Zn2SCl2 (P-3m1)

This crystal was derived from Ca2SCl2 (P-3m1; itself a constructed crystal) by replacing Ca by Zn.

How was it computed?
HSE06+D3: hybrid DFT (VASP), gave the structure
r2SCAN+D3(BJ): meta-GGA DFT (our DFT code), relaxed for itself
PET-OMat-S+D3(BJ): machine-learned potential, relaxed for itself

Computing times, on virtual CPUs of a shared AMD EPYC server
Method | k-points | One run
HSE06+D3 (VASP) | 4×4×2 | not given
r2SCAN+D3(BJ) (our DFT code) | 7×7×3 | 17 s on 1 CPU
r2SCAN+D3(BJ) (GPAW) | 7×7×3 | not given
TASK (VASP) | 7×7×3 | not given
PBE0 (Quantum ESPRESSO) | 4×4×2 | not given
HSE06+BSE (VASP) | 9×9×4 | not given
PET-OMat-S+D3(BJ) | n/a | under 1 s on 1 CPU
One run is the wall time to compute the 5-atom cell from scratch, at fixed geometry with those k-points, plus any analysis of its bands, orbitals and charges, which differs between methods. Semilocal runs correct the energies, forces and stresses of HSE06+D3 (VASP) for a coarse k-mesh, and a single run's time leaves them out. The time of a method with +BSE in its name includes its semilocal bands and screening, but not the run whose gap it borrows.

The formation energy's elemental references include the S8 molecule. HSE06+D3 (VASP): In tests on layered crystals, this functional mostly had a layer's own lattice within 1%, but put the layers 2 to 3% too far apart. The HSE06+D3 k-mesh is coarse, which can put its gap about 0.05 eV off.

What does the calculation predict?
Band gap (eV): HSE06+D3 gives 2.61, r2SCAN+D3(BJ) gives 1.95
Formation energy (eV/atom): r2SCAN+D3(BJ) gives −1.123, PET-OMat-S+D3(BJ) gives −1.041
Volume per atom (Å³): HSE06+D3 gives 19.37, r2SCAN+D3(BJ) gives 19.00, PET-OMat-S+D3(BJ) gives 19.22
Bulk modulus (GPa): PET-OMat-S+D3(BJ) gives 39

In HSE06+D3 the gap is indirect; the valence edge is mainly S p; the conduction edge is mainly Zn s. All-electron LDA in the program FLEUR disagrees on the band gap, giving 1.27 eV. rVV10 in our DFT code disagrees on the band gap, giving 1.29 eV. Excitons were added by the Bethe-Salpeter equation (HSE06+BSE, in VASP), on r2SCAN bands moved rigidly to the gap of HSE06+D3. In tests, such excitons' binding energies lay 10 to 90% above those of published calculations. The ions are held still. In a polar crystal their screening weakens the real binding, at times severalfold if it is well under 1 eV. The equation's k-mesh and limited bands can put its refractive index 5% off, or 10% near the absorption edge. HSE06's gap is often 1 to 3 eV too narrow in a wide-gap crystal, and about 1 eV in a thin film, which puts the excitons too low by as much, and an index up to 15% too high. In HSE06+BSE, the lowest direct exciton's binding energy is 0.41 eV, the lowest bright exciton's energy is 2.80 eV and the mean refractive index at 589 nm is 2.46. The binding energy counts from the smallest direct gap, and that exciton is bright.

What is known of its stability?
At 0 K, HSE06+D3 finds no imaginary vibration at the zone centre, though rVV10 in our DFT code finds it unstable, with imaginary vibration at the zone centre (down to 34i cm⁻¹).

Where are the atoms?
The crystal is trigonal (P-3m1). Its primitive cell in fractional coordinates:
a, b, c = 3.562, 3.562, 8.817 Å; α, β, γ = 90°, 90°, 120°
S 0 0 0
Cl 0.3333 0.6667 0.6799
Cl 0.6667 0.3333 0.3201
Zn 0.3333 0.6667 0.1661
Zn 0.6667 0.3333 0.8339